Relaxed structures from a DFT study of an ordered alloy with C on 1 of 32 Si sites in Si (Fd-3m); neutral Si31C cell of symmetry I-43m, in shear on (111) along [11-2]

They can include metastable forms, forms that only their symmetry keeps from distorting, and reference structures, such as a clean host or a free molecule. Many lattices were held, and may come from another functional.

The crystal with its guest (Si31C), relaxed in r2SCAN with the lattice free:
{"group": "I-43m", "cell": {"a": 10.739}, "sites": [["C", "2a", 0, 0, 0], ["Si", "6b", 0, 0, 0.5], ["Si", "8c", 0.1073, 0.1073, 0.8927], ["Si", "24g", 0.0006, 0.2442, 0.2442], ["Si", "24g", 0.1249, 0.372, 0.628]]}

The crystal with its guest (Si31C), relaxed in r2SCAN with its shear strain held at 1.4% and its other strains free:
{"group": "Cm", "cell": {"a": 10.658, "b": 15.207, "c": 9.301, "beta": 124.77}, "sites": [["C", "2a", 0, 0, 0], ["Si", "2a", 0.0002, 0, 0.7855], ["Si", "2a", 0.0002, 0.5, 0.0001], ["Si", "2a", 0.2145, 0, 0.2143], ["Si", "2a", 0.2438, 0, 0.4881], ["Si", "2a", 0.2525, 0.5, 0.256], ["Si", "2a", 0.2557, 0.5, 0.5121], ["Si", "2a", 0.4965, 0, 0.7437], ["Si", "4b", 0.0008, 0.2441, 0.0001], ["Si", "4b", 0.0042, 0.2515, 0.7527], ["Si", "4b", 0.1203, 0.3765, 0.4969], ["Si", "4b", 0.1227, 0.1225, 0.7565], ["Si", "4b", 0.1233, 0.1235, 0.5028], ["Si", "4b", 0.1335, 0.3782, 0.7553], ["Si", "4b", 0.2501, 0.25, 0.5001], ["Si", "4b", 0.2513, 0.2515, 0.2469], ["Si", "4b", 0.3663, 0.1224, 0.2438], ["Si", "4b", 0.375, 0.128, 0.9999], ["Si", "4b", 0.3784, 0.3782, 0.2451], ["Si", "4b", 0.3925, 0.3927, 0]]}

The crystal with its guest (Si31C), relaxed in r2SCAN with its shear strain held at 3.5% and its other strains free:
{"group": "Cm", "cell": {"a": 10.534, "b": 15.242, "c": 9.307, "beta": 124.06}, "sites": [["C", "2a", 0.0001, 0, 0], ["Si", "2a", 0.0004, 0, 0.7857], ["Si", "2a", 0.0005, 0.5, 0.0002], ["Si", "2a", 0.2142, 0, 0.2138], ["Si", "2a", 0.244, 0, 0.4877], ["Si", "2a", 0.252, 0.5, 0.2559], ["Si", "2a", 0.2564, 0.5, 0.5128], ["Si", "2a", 0.4959, 0, 0.7434], ["Si", "4b", 0.0011, 0.244, 0.0003], ["Si", "4b", 0.0039, 0.2515, 0.7525], ["Si", "4b", 0.1201, 0.3766, 0.497], ["Si", "4b", 0.1228, 0.1235, 0.5025], ["Si", "4b", 0.1232, 0.1225, 0.7566], ["Si", "4b", 0.1337, 0.3782, 0.7553], ["Si", "4b", 0.2503, 0.25, 0.5002], ["Si", "4b", 0.251, 0.2514, 0.2468], ["Si", "4b", 0.3667, 0.1224, 0.244], ["Si", "4b", 0.3748, 0.1281, 0.9997], ["Si", "4b", 0.3787, 0.3781, 0.2455], ["Si", "4b", 0.3921, 0.3928, 0.9999]]}

The crystal with its guest (Si31C), relaxed in r2SCAN with its shear strain held at 7% and its other strains free:
{"group": "Cm", "cell": {"a": 10.327, "b": 15.295, "c": 9.329, "beta": 122.92}, "sites": [["C", "2a", 0.0002, 0, 0.0001], ["Si", "2a", 0.0005, 0, 0.786], ["Si", "2a", 0.001, 0.5, 0.0003], ["Si", "2a", 0.2137, 0, 0.2131], ["Si", "2a", 0.2443, 0, 0.487], ["Si", "2a", 0.2511, 0.5, 0.256], ["Si", "2a", 0.2575, 0.5, 0.5136], ["Si", "2a", 0.4949, 0, 0.743], ["Si", "4b", 0.0017, 0.2438, 0.0006], ["Si", "4b", 0.0033, 0.2514, 0.7522], ["Si", "4b", 0.1197, 0.3767, 0.4971], ["Si", "4b", 0.1221, 0.1234, 0.502], ["Si", "4b", 0.124, 0.1226, 0.7568], ["Si", "4b", 0.1339, 0.3781, 0.7552], ["Si", "4b", 0.2505, 0.2513, 0.2466], ["Si", "4b", 0.2506, 0.25, 0.5004], ["Si", "4b", 0.3674, 0.1223, 0.2443], ["Si", "4b", 0.3746, 0.1282, 0.9996], ["Si", "4b", 0.3792, 0.3781, 0.246], ["Si", "4b", 0.3915, 0.3928, 0.9998]]}

The crystal with its guest (Si31C), relaxed in r2SCAN with its shear strain held at 10.5% and its other strains free:
{"group": "Cm", "cell": {"a": 10.116, "b": 15.349, "c": 9.362, "beta": 121.86}, "sites": [["C", "2a", 0.0004, 0, 0.0002], ["Si", "2a", 0.0008, 0, 0.7866], ["Si", "2a", 0.0015, 0.5, 0.0003], ["Si", "2a", 0.2132, 0, 0.2125], ["Si", "2a", 0.2448, 0, 0.4863], ["Si", "2a", 0.2501, 0.5, 0.2561], ["Si", "2a", 0.2588, 0.5, 0.5146], ["Si", "2a", 0.4938, 0, 0.7426], ["Si", "4b", 0.0022, 0.2435, 0.0006], ["Si", "4b", 0.0027, 0.2514, 0.7519], ["Si", "4b", 0.1193, 0.3768, 0.4973], ["Si", "4b", 0.1214, 0.1233, 0.5016], ["Si", "4b", 0.1247, 0.1226, 0.7568], ["Si", "4b", 0.1342, 0.3782, 0.7551], ["Si", "4b", 0.2499, 0.2512, 0.2465], ["Si", "4b", 0.2509, 0.25, 0.5004], ["Si", "4b", 0.3681, 0.1223, 0.2445], ["Si", "4b", 0.3744, 0.1284, 0.9994], ["Si", "4b", 0.3796, 0.3781, 0.2464], ["Si", "4b", 0.3909, 0.393, 0.9999]]}

The crystal with its guest (Si31C), relaxed in r2SCAN with its shear strain held at 14% and its other strains free:
{"group": "Cm", "cell": {"a": 9.901, "b": 15.402, "c": 9.404, "beta": 120.88}, "sites": [["C", "2a", 0.0004, 0, 0.0002], ["Si", "2a", 0.0008, 0, 0.7874], ["Si", "2a", 0.0024, 0.5, 0.0004], ["Si", "2a", 0.2124, 0, 0.2118], ["Si", "2a", 0.2454, 0, 0.4856], ["Si", "2a", 0.2491, 0.5, 0.2563], ["Si", "2a", 0.2603, 0.5, 0.5155], ["Si", "2a", 0.4924, 0, 0.7422], ["Si", "4b", 0.0021, 0.2513, 0.7518], ["Si", "4b", 0.0028, 0.2431, 0.0006], ["Si", "4b", 0.1187, 0.377, 0.4974], ["Si", "4b", 0.1207, 0.1232, 0.5014], ["Si", "4b", 0.1254, 0.1226, 0.7566], ["Si", "4b", 0.1345, 0.3782, 0.755], ["Si", "4b", 0.2494, 0.2511, 0.2465], ["Si", "4b", 0.2513, 0.2501, 0.5004], ["Si", "4b", 0.3689, 0.1222, 0.2446], ["Si", "4b", 0.3742, 0.1285, 0.9993], ["Si", "4b", 0.3802, 0.378, 0.2468], ["Si", "4b", 0.3902, 0.3931, 0.9999]]}

The crystal with its guest (Si31C), relaxed in r2SCAN with its shear strain held at 17.5% and its other strains free:
{"group": "Cm", "cell": {"a": 9.68, "b": 15.456, "c": 9.449, "beta": 119.95}, "sites": [["C", "2a", 0.0005, 0, 0.0001], ["Si", "2a", 0.0007, 0, 0.7882], ["Si", "2a", 0.0035, 0.5, 0.0006], ["Si", "2a", 0.2113, 0, 0.2107], ["Si", "2a", 0.2462, 0, 0.4846], ["Si", "2a", 0.2479, 0.5, 0.2568], ["Si", "2a", 0.2621, 0.5, 0.5164], ["Si", "2a", 0.4906, 0, 0.7416], ["Si", "4b", 0.0015, 0.2513, 0.7517], ["Si", "4b", 0.0035, 0.2428, 0.0006], ["Si", "4b", 0.118, 0.3772, 0.4975], ["Si", "4b", 0.1199, 0.123, 0.5013], ["Si", "4b", 0.1261, 0.1225, 0.7564], ["Si", "4b", 0.135, 0.3782, 0.755], ["Si", "4b", 0.249, 0.2511, 0.2467], ["Si", "4b", 0.2515, 0.25, 0.5005], ["Si", "4b", 0.3698, 0.1221, 0.2448], ["Si", "4b", 0.374, 0.1287, 0.9993], ["Si", "4b", 0.3807, 0.378, 0.2468], ["Si", "4b", 0.3895, 0.3934, 0.9999]]}

The crystal with its guest (Si31C), relaxed in r2SCAN with its shear strain held at 21% and its other strains free:
{"group": "Cm", "cell": {"a": 9.459, "b": 15.501, "c": 9.506, "beta": 119.12}, "sites": [["C", "2a", 0.4994, 0.5, 0.9999], ["Si", "2a", 0.0113, 0.5, 0.2587], ["Si", "2a", 0.2359, 0, 0.4828], ["Si", "2a", 0.2527, 0.5, 0.5165], ["Si", "2a", 0.2536, 0, 0.7426], ["Si", "2a", 0.2901, 0.5, 0.7903], ["Si", "2a", 0.4954, 0, 0.9996], ["Si", "2a", 0.4998, 0.5, 0.2108], ["Si", "4b", 0.1116, 0.1063, 0], ["Si", "4b", 0.1187, 0.1219, 0.7533], ["Si", "4b", 0.1259, 0.3709, 0.0005], ["Si", "4b", 0.1292, 0.3782, 0.7552], ["Si", "4b", 0.2482, 0.25, 0.4996], ["Si", "4b", 0.2513, 0.249, 0.7529], ["Si", "4b", 0.3646, 0.1218, 0.2452], ["Si", "4b", 0.3729, 0.3779, 0.2438], ["Si", "4b", 0.3809, 0.3773, 0.4986], ["Si", "4b", 0.3827, 0.1226, 0.5024], ["Si", "4b", 0.4957, 0.2577, 0.9995], ["Si", "4b", 0.499, 0.2489, 0.2484]]}

The crystal with its guest (Si31C), relaxed in r2SCAN with its shear strain held at 24.5% and its other strains free:
{"group": "Cm", "cell": {"a": 9.242, "b": 15.535, "c": 9.566, "beta": 118.31}, "sites": [["C", "2a", 0.4996, 0.5, 0.0001], ["Si", "2a", 0.0002, 0, 0.2095], ["Si", "2a", 0.0136, 0.5, 0.2591], ["Si", "2a", 0.2334, 0, 0.4818], ["Si", "2a", 0.2513, 0.5, 0.5176], ["Si", "2a", 0.2553, 0, 0.7421], ["Si", "2a", 0.292, 0.5, 0.7915], ["Si", "2a", 0.4935, 0, 0.9997], ["Si", "4b", 0.113, 0.1059, 0.0001], ["Si", "4b", 0.118, 0.1219, 0.7532], ["Si", "4b", 0.1259, 0.3707, 0.0003], ["Si", "4b", 0.1282, 0.3784, 0.7555], ["Si", "4b", 0.248, 0.25, 0.4995], ["Si", "4b", 0.2517, 0.2492, 0.7524], ["Si", "4b", 0.3641, 0.1218, 0.2456], ["Si", "4b", 0.3717, 0.3782, 0.2437], ["Si", "4b", 0.3819, 0.3777, 0.4986], ["Si", "4b", 0.3837, 0.1222, 0.5023], ["Si", "4b", 0.4948, 0.2583, 0.9996], ["Si", "4b", 0.4996, 0.2491, 0.2484]]}

The crystal with its guest (Si31C), relaxed in r2SCAN with its shear strain held at 28% and its other strains free:
{"group": "Cm", "cell": {"a": 9.017, "b": 15.599, "c": 9.628, "beta": 117.57}, "sites": [["C", "2a", 0.4995, 0.5, 0.9998], ["Si", "2a", 0.0003, 0, 0.208], ["Si", "2a", 0.0156, 0.5, 0.2592], ["Si", "2a", 0.2313, 0, 0.4807], ["Si", "2a", 0.2503, 0.5, 0.5188], ["Si", "2a", 0.2566, 0, 0.7411], ["Si", "2a", 0.2928, 0.5, 0.7923], ["Si", "2a", 0.4919, 0, 0.9995], ["Si", "4b", 0.0005, 0.2507, 0.2487], ["Si", "4b", 0.1144, 0.1057, 0.0001], ["Si", "4b", 0.1175, 0.1219, 0.7533], ["Si", "4b", 0.1257, 0.3703, 0.0004], ["Si", "4b", 0.1268, 0.3785, 0.7555], ["Si", "4b", 0.248, 0.2499, 0.5001], ["Si", "4b", 0.2521, 0.2493, 0.7522], ["Si", "4b", 0.364, 0.1219, 0.2458], ["Si", "4b", 0.3709, 0.3783, 0.2441], ["Si", "4b", 0.3827, 0.3778, 0.4985], ["Si", "4b", 0.3844, 0.1221, 0.5018], ["Si", "4b", 0.4939, 0.2589, 0.9998]]}

The crystal with its guest (Si31C), relaxed in r2SCAN with its shear strain held at 35% and its other strains free:
{"group": "Cm", "cell": {"a": 8.576, "b": 15.669, "c": 9.742, "beta": 115.95}, "sites": [["C", "2a", 0.4999, 0.5, 0.9999], ["Si", "2a", 0.0007, 0, 0.2048], ["Si", "2a", 0.0233, 0.5, 0.2612], ["Si", "2a", 0.2241, 0, 0.477], ["Si", "2a", 0.247, 0.5, 0.5226], ["Si", "2a", 0.2623, 0, 0.739], ["Si", "2a", 0.2962, 0.5, 0.7953], ["Si", "2a", 0.4869, 0, 0.9998], ["Si", "4b", 0.0024, 0.2501, 0.2494], ["Si", "4b", 0.1171, 0.1217, 0.7533], ["Si", "4b", 0.1189, 0.1046, 0.9999], ["Si", "4b", 0.1227, 0.3791, 0.7554], ["Si", "4b", 0.1243, 0.3691, 0.0002], ["Si", "4b", 0.2473, 0.25, 0.5], ["Si", "4b", 0.2533, 0.25, 0.7511], ["Si", "4b", 0.3635, 0.1216, 0.2463], ["Si", "4b", 0.367, 0.3789, 0.2444], ["Si", "4b", 0.3856, 0.3785, 0.4989], ["Si", "4b", 0.3868, 0.1214, 0.5014], ["Si", "4b", 0.4909, 0.261, 0.9999]]}

The crystal with its guest (Si31C), relaxed in r2SCAN with its shear strain held at 38.5% and its other strains free:
{"group": "Cm", "cell": {"a": 8.361, "b": 15.688, "c": 9.777, "beta": 114.82}, "sites": [["C", "2a", 0.0004, 0, 0], ["Si", "2a", 0.0001, 0, 0.2031], ["Si", "2a", 0.0294, 0.5, 0.263], ["Si", "2a", 0.2193, 0, 0.4739], ["Si", "2a", 0.2447, 0.5, 0.5249], ["Si", "2a", 0.267, 0, 0.7379], ["Si", "2a", 0.2982, 0.5, 0.7978], ["Si", "2a", 0.483, 0, 0.9994], ["Si", "4b", 0.0037, 0.2495, 0.2502], ["Si", "4b", 0.1172, 0.1216, 0.7527], ["Si", "4b", 0.1196, 0.3797, 0.7554], ["Si", "4b", 0.1224, 0.104, 0.9999], ["Si", "4b", 0.1231, 0.3683, 0.0008], ["Si", "4b", 0.2472, 0.25, 0.4997], ["Si", "4b", 0.2539, 0.2507, 0.7508], ["Si", "4b", 0.3635, 0.3793, 0.2443], ["Si", "4b", 0.3638, 0.1215, 0.2458], ["Si", "4b", 0.3876, 0.379, 0.4997], ["Si", "4b", 0.3883, 0.1208, 0.5012], ["Si", "4b", 0.4886, 0.2624, 0.9995]]}

The crystal with its guest (Si31C), relaxed in r2SCAN with its shear strain held at 42% and its other strains free:
{"group": "Cm", "cell": {"a": 8.159, "b": 15.655, "c": 9.827, "beta": 113.78}, "sites": [["C", "2a", 0.0009, 0, 0.9999], ["Si", "2a", 0.0379, 0.5, 0.2649], ["Si", "2a", 0.2121, 0, 0.4697], ["Si", "2a", 0.2414, 0.5, 0.5287], ["Si", "2a", 0.2743, 0, 0.7364], ["Si", "2a", 0.3007, 0.5, 0.801], ["Si", "2a", 0.4782, 0, 0.9994], ["Si", "2a", 0.4988, 0.5, 0.2001], ["Si", "4b", 0.0055, 0.2488, 0.2516], ["Si", "4b", 0.1152, 0.3806, 0.7554], ["Si", "4b", 0.1183, 0.1213, 0.7527], ["Si", "4b", 0.1215, 0.3667, 0.0008], ["Si", "4b", 0.127, 0.1031, 0.9999], ["Si", "4b", 0.2474, 0.2499, 0.4997], ["Si", "4b", 0.2545, 0.2516, 0.7499], ["Si", "4b", 0.3586, 0.3798, 0.2441], ["Si", "4b", 0.3645, 0.121, 0.2453], ["Si", "4b", 0.3903, 0.1198, 0.5006], ["Si", "4b", 0.3906, 0.3799, 0.5007], ["Si", "4b", 0.4845, 0.2646, 0.9992]]}

The crystal with its guest (Si31C), relaxed in r2SCAN with its shear strain held at 31.5% and its other strains free:
{"group": "Cm", "cell": {"a": 8.794, "b": 15.642, "c": 9.692, "beta": 116.86}, "sites": [["C", "2a", 0.0002, 0, 0.0001], ["Si", "2a", 0.0102, 0.5, 0], ["Si", "2a", 0.206, 0, 0.2064], ["Si", "2a", 0.2408, 0.5, 0.2598], ["Si", "2a", 0.2509, 0, 0.4794], ["Si", "2a", 0.2719, 0.5, 0.5208], ["Si", "2a", 0.481, 0, 0.7398], ["Si", "2a", 0.4997, 0.5, 0.7935], ["Si", "4b", 0.0073, 0.2401, 0.0001], ["Si", "4b", 0.1146, 0.3782, 0.4983], ["Si", "4b", 0.1159, 0.1219, 0.5015], ["Si", "4b", 0.1308, 0.1214, 0.7557], ["Si", "4b", 0.1362, 0.3782, 0.7537], ["Si", "4b", 0.2474, 0.2503, 0.2485], ["Si", "4b", 0.2524, 0.25, 0.5001], ["Si", "4b", 0.375, 0.1302, 0.9999], ["Si", "4b", 0.3751, 0.1213, 0.2445], ["Si", "4b", 0.3825, 0.3781, 0.2465], ["Si", "4b", 0.3836, 0.3948, 0], ["Si", "4b", 0.4988, 0.2496, 0.7513]]}

The crystal with its guest (Si31C), relaxed in PBEsol with the lattice free:
{"group": "I-43m", "cell": {"a": 10.728}, "sites": [["C", "2a", 0, 0, 0], ["Si", "6b", 0, 0, 0.5], ["Si", "8c", 0.1067, 0.1067, 0.1067], ["Si", "24g", 0.0004, 0.2438, 0.7562], ["Si", "24g", 0.1248, 0.3718, 0.3718]]}

The crystal with its guest (Si31C), relaxed in PBEsol with its shear strain held at 1.4% and its other strains free:
{"group": "Cm", "cell": {"a": 10.646, "b": 15.194, "c": 9.29, "beta": 124.77}, "sites": [["C", "2a", 0.5, 0.5, 0], ["Si", "2a", 0.0001, 0, 0.7867], ["Si", "2a", 0.0002, 0.5, 0.0001], ["Si", "2a", 0.2132, 0, 0.213], ["Si", "2a", 0.2436, 0, 0.4874], ["Si", "2a", 0.2526, 0.5, 0.2563], ["Si", "2a", 0.2563, 0.5, 0.5129], ["Si", "2a", 0.4962, 0, 0.7433], ["Si", "4b", 0.0006, 0.2437, 0.0002], ["Si", "4b", 0.0044, 0.2517, 0.7528], ["Si", "4b", 0.12, 0.3765, 0.4966], ["Si", "4b", 0.1224, 0.1221, 0.7567], ["Si", "4b", 0.1232, 0.1235, 0.503], ["Si", "4b", 0.1342, 0.3783, 0.7559], ["Si", "4b", 0.2502, 0.25, 0.5001], ["Si", "4b", 0.2514, 0.2516, 0.2468], ["Si", "4b", 0.3659, 0.1221, 0.2437], ["Si", "4b", 0.3751, 0.1282, 0.9998], ["Si", "4b", 0.3785, 0.3783, 0.2445], ["Si", "4b", 0.393, 0.3934, 0.9999]]}

The crystal with its guest (Si31C), relaxed in PBEsol with its shear strain held at 3.5% and its other strains free:
{"group": "Cm", "cell": {"a": 10.522, "b": 15.227, "c": 9.298, "beta": 124.06}, "sites": [["C", "2a", 0.0001, 0, 0.0001], ["Si", "2a", 0.0003, 0, 0.7869], ["Si", "2a", 0.0005, 0.5, 0.0002], ["Si", "2a", 0.2128, 0, 0.2124], ["Si", "2a", 0.2438, 0, 0.4868], ["Si", "2a", 0.252, 0.5, 0.2563], ["Si", "2a", 0.2572, 0.5, 0.5137], ["Si", "2a", 0.4955, 0, 0.7429], ["Si", "4b", 0.0009, 0.2435, 0.0003], ["Si", "4b", 0.004, 0.2516, 0.7525], ["Si", "4b", 0.1198, 0.3766, 0.4967], ["Si", "4b", 0.1228, 0.1234, 0.5027], ["Si", "4b", 0.1229, 0.1222, 0.7568], ["Si", "4b", 0.1343, 0.3783, 0.7559], ["Si", "4b", 0.2503, 0.25, 0.5002], ["Si", "4b", 0.2511, 0.2515, 0.2467], ["Si", "4b", 0.3663, 0.1221, 0.2439], ["Si", "4b", 0.3749, 0.1283, 0.9997], ["Si", "4b", 0.3788, 0.3782, 0.245], ["Si", "4b", 0.3926, 0.3934, 0.9999]]}

The crystal with its guest (Si31C), relaxed in PBEsol with its shear strain held at 7% and its other strains free:
{"group": "Cm", "cell": {"a": 10.312, "b": 15.281, "c": 9.318, "beta": 122.94}, "sites": [["C", "2a", 0.0003, 0, 0.0002], ["Si", "2a", 0.0006, 0, 0.7875], ["Si", "2a", 0.0011, 0.5, 0.0003], ["Si", "2a", 0.2121, 0, 0.2114], ["Si", "2a", 0.2443, 0, 0.4858], ["Si", "2a", 0.2509, 0.5, 0.2564], ["Si", "2a", 0.2587, 0.5, 0.515], ["Si", "2a", 0.4942, 0, 0.7423], ["Si", "4b", 0.0015, 0.2432, 0.0006], ["Si", "4b", 0.0033, 0.2516, 0.7521], ["Si", "4b", 0.1193, 0.3768, 0.4969], ["Si", "4b", 0.122, 0.1233, 0.5021], ["Si", "4b", 0.1238, 0.1223, 0.7569], ["Si", "4b", 0.1346, 0.3783, 0.7558], ["Si", "4b", 0.2505, 0.2514, 0.2465], ["Si", "4b", 0.2506, 0.25, 0.5004], ["Si", "4b", 0.3671, 0.122, 0.2443], ["Si", "4b", 0.3747, 0.1285, 0.9995], ["Si", "4b", 0.3793, 0.3782, 0.2456], ["Si", "4b", 0.392, 0.3935, 0.9999]]}

The crystal with its guest (Si31C), relaxed in PBEsol with its shear strain held at 10.5% and its other strains free:
{"group": "Cm", "cell": {"a": 10.097, "b": 15.332, "c": 9.349, "beta": 121.88}, "sites": [["C", "2a", 0.0004, 0, 0.0002], ["Si", "2a", 0.0007, 0, 0.7882], ["Si", "2a", 0.0019, 0.5, 0.0004], ["Si", "2a", 0.2112, 0, 0.2105], ["Si", "2a", 0.2449, 0, 0.4848], ["Si", "2a", 0.2498, 0.5, 0.2567], ["Si", "2a", 0.2604, 0.5, 0.5162], ["Si", "2a", 0.4927, 0, 0.7417], ["Si", "4b", 0.0022, 0.2429, 0.0007], ["Si", "4b", 0.0027, 0.2515, 0.7517], ["Si", "4b", 0.1188, 0.377, 0.497], ["Si", "4b", 0.1212, 0.1231, 0.5018], ["Si", "4b", 0.1246, 0.1223, 0.7569], ["Si", "4b", 0.135, 0.3783, 0.7558], ["Si", "4b", 0.25, 0.2513, 0.2465], ["Si", "4b", 0.2509, 0.25, 0.5005], ["Si", "4b", 0.368, 0.1219, 0.2446], ["Si", "4b", 0.3746, 0.1287, 0.9994], ["Si", "4b", 0.3799, 0.3781, 0.2461], ["Si", "4b", 0.3912, 0.3936, 0.9999]]}

The crystal with its guest (Si31C), relaxed in PBEsol with its shear strain held at 14% and its other strains free:
{"group": "Cm", "cell": {"a": 9.875, "b": 15.386, "c": 9.387, "beta": 120.91}, "sites": [["C", "2a", 0.0004, 0, 0.0001], ["Si", "2a", 0.0006, 0, 0.7891], ["Si", "2a", 0.0029, 0.5, 0.0005], ["Si", "2a", 0.2101, 0, 0.2095], ["Si", "2a", 0.2456, 0, 0.4836], ["Si", "2a", 0.2486, 0.5, 0.2573], ["Si", "2a", 0.2624, 0.5, 0.5174], ["Si", "2a", 0.4908, 0, 0.741], ["Si", "4b", 0.0021, 0.2514, 0.7515], ["Si", "4b", 0.0029, 0.2424, 0.0007], ["Si", "4b", 0.1182, 0.3773, 0.497], ["Si", "4b", 0.1205, 0.1229, 0.5017], ["Si", "4b", 0.1253, 0.1221, 0.7567], ["Si", "4b", 0.1353, 0.3783, 0.7557], ["Si", "4b", 0.2497, 0.2512, 0.2467], ["Si", "4b", 0.2511, 0.25, 0.5005], ["Si", "4b", 0.3689, 0.1217, 0.2448], ["Si", "4b", 0.3745, 0.129, 0.9993], ["Si", "4b", 0.3804, 0.3781, 0.2462], ["Si", "4b", 0.3903, 0.3939, 0.9999]]}

The crystal with its guest (Si31C), relaxed in PBEsol with its shear strain held at 17.5% and its other strains free:
{"group": "Cm", "cell": {"a": 9.651, "b": 15.43, "c": 9.437, "beta": 120.03}, "sites": [["C", "2a", 0.0004, 0, 0.0001], ["Si", "2a", 0.0003, 0, 0.7904], ["Si", "2a", 0.0042, 0.5, 0.0004], ["Si", "2a", 0.2086, 0, 0.2083], ["Si", "2a", 0.2467, 0, 0.4821], ["Si", "2a", 0.2471, 0.5, 0.2581], ["Si", "2a", 0.2649, 0.5, 0.5187], ["Si", "2a", 0.4887, 0, 0.7405], ["Si", "4b", 0.0015, 0.2513, 0.7514], ["Si", "4b", 0.0037, 0.2418, 0.0006], ["Si", "4b", 0.1175, 0.3776, 0.4973], ["Si", "4b", 0.1197, 0.1225, 0.5017], ["Si", "4b", 0.1263, 0.1218, 0.7564], ["Si", "4b", 0.1357, 0.3783, 0.7553], ["Si", "4b", 0.2493, 0.2511, 0.2471], ["Si", "4b", 0.2513, 0.25, 0.5004], ["Si", "4b", 0.3699, 0.1214, 0.2448], ["Si", "4b", 0.3745, 0.1293, 0.9995], ["Si", "4b", 0.381, 0.3782, 0.2463], ["Si", "4b", 0.3892, 0.3942, 0.9999]]}

The crystal with its guest (Si31C), relaxed in PBEsol with its shear strain held at 21% and its other strains free:
{"group": "Cm", "cell": {"a": 9.432, "b": 15.458, "c": 9.491, "beta": 119.17}, "sites": [["C", "2a", 0.4998, 0.5, 0.9999], ["Si", "2a", 0.0001, 0, 0.2081], ["Si", "2a", 0.0139, 0.5, 0.2601], ["Si", "2a", 0.2321, 0, 0.48], ["Si", "2a", 0.2519, 0.5, 0.5193], ["Si", "2a", 0.2546, 0, 0.7412], ["Si", "2a", 0.2932, 0.5, 0.7928], ["Si", "2a", 0.494, 0, 0.9996], ["Si", "4b", 0.1123, 0.1055, 0], ["Si", "4b", 0.1182, 0.1218, 0.7535], ["Si", "4b", 0.1255, 0.3704, 0.0005], ["Si", "4b", 0.1289, 0.3789, 0.7553], ["Si", "4b", 0.2487, 0.25, 0.4997], ["Si", "4b", 0.2511, 0.2491, 0.7524], ["Si", "4b", 0.3638, 0.1216, 0.245], ["Si", "4b", 0.3726, 0.3785, 0.2436], ["Si", "4b", 0.3813, 0.3779, 0.4982], ["Si", "4b", 0.3834, 0.1219, 0.5027], ["Si", "4b", 0.4952, 0.2588, 0.9995], ["Si", "4b", 0.4993, 0.2489, 0.2489]]}

The crystal with its guest (Si31C), relaxed in PBEsol with its shear strain held at 24.5% and its other strains free:
{"group": "Cm", "cell": {"a": 9.204, "b": 15.519, "c": 9.539, "beta": 118.34}, "sites": [["C", "2a", 0.0002, 0, 0], ["Si", "2a", 0.0001, 0, 0.2066], ["Si", "2a", 0.0166, 0.5, 0.2608], ["Si", "2a", 0.2293, 0, 0.4781], ["Si", "2a", 0.2509, 0.5, 0.5212], ["Si", "2a", 0.2563, 0, 0.7401], ["Si", "2a", 0.2946, 0.5, 0.7943], ["Si", "2a", 0.4921, 0, 0.9995], ["Si", "4b", 0, 0.2507, 0.2491], ["Si", "4b", 0.114, 0.1052, 0.0001], ["Si", "4b", 0.1179, 0.1218, 0.7533], ["Si", "4b", 0.1249, 0.3699, 0.0005], ["Si", "4b", 0.1275, 0.3792, 0.7554], ["Si", "4b", 0.2486, 0.2499, 0.4998], ["Si", "4b", 0.2514, 0.2494, 0.752], ["Si", "4b", 0.364, 0.1216, 0.2454], ["Si", "4b", 0.3713, 0.3788, 0.2439], ["Si", "4b", 0.3821, 0.3782, 0.4983], ["Si", "4b", 0.3842, 0.1216, 0.5024], ["Si", "4b", 0.4941, 0.2596, 0.9996]]}

The crystal with its guest (Si31C), relaxed in PBEsol with its shear strain held at 28% and its other strains free:
{"group": "Cm", "cell": {"a": 8.97, "b": 15.576, "c": 9.591, "beta": 117.59}, "sites": [["C", "2a", 0.4993, 0.5, 0.9999], ["Si", "2a", 0.0001, 0, 0.7951], ["Si", "2a", 0.0103, 0.5, 0.0003], ["Si", "2a", 0.2042, 0, 0.2043], ["Si", "2a", 0.2416, 0.5, 0.2614], ["Si", "2a", 0.2501, 0, 0.4763], ["Si", "2a", 0.274, 0.5, 0.5239], ["Si", "2a", 0.4798, 0, 0.738], ["Si", "4b", 0.0071, 0.2393, 0.0003], ["Si", "4b", 0.1149, 0.3787, 0.4979], ["Si", "4b", 0.1167, 0.1215, 0.5017], ["Si", "4b", 0.1305, 0.1209, 0.7561], ["Si", "4b", 0.1358, 0.3784, 0.7541], ["Si", "4b", 0.2483, 0.2502, 0.2488], ["Si", "4b", 0.2515, 0.25, 0.5002], ["Si", "4b", 0.3744, 0.1206, 0.2444], ["Si", "4b", 0.3763, 0.1307, 0.9997], ["Si", "4b", 0.382, 0.3782, 0.2466], ["Si", "4b", 0.3837, 0.3953, 0], ["Si", "4b", 0.4992, 0.2497, 0.7507]]}

The crystal with its guest (Si31C), relaxed in PBEsol with its shear strain held at 31.5% and its other strains free:
{"group": "Cm", "cell": {"a": 8.75, "b": 15.581, "c": 9.653, "beta": 116.85}, "sites": [["C", "2a", 0.4984, 0.5, 0.9999], ["Si", "2a", 0.0002, 0, 0.7975], ["Si", "2a", 0.0148, 0.5, 0.0001], ["Si", "2a", 0.2024, 0, 0.2022], ["Si", "2a", 0.2376, 0.5, 0.2636], ["Si", "2a", 0.2521, 0, 0.4728], ["Si", "2a", 0.2795, 0.5, 0.5273], ["Si", "2a", 0.4737, 0, 0.7361], ["Si", "4b", 0.0089, 0.2377, 0.0001], ["Si", "4b", 0.1136, 0.3794, 0.4984], ["Si", "4b", 0.1151, 0.1207, 0.5015], ["Si", "4b", 0.1336, 0.1202, 0.7561], ["Si", "4b", 0.1351, 0.3785, 0.7536], ["Si", "4b", 0.2477, 0.2495, 0.2496], ["Si", "4b", 0.2513, 0.25, 0.5001], ["Si", "4b", 0.3775, 0.1201, 0.2441], ["Si", "4b", 0.3782, 0.1314, 0.9999], ["Si", "4b", 0.3798, 0.396, 0], ["Si", "4b", 0.3817, 0.3784, 0.2467], ["Si", "4b", 0.4981, 0.2504, 0.7503]]}
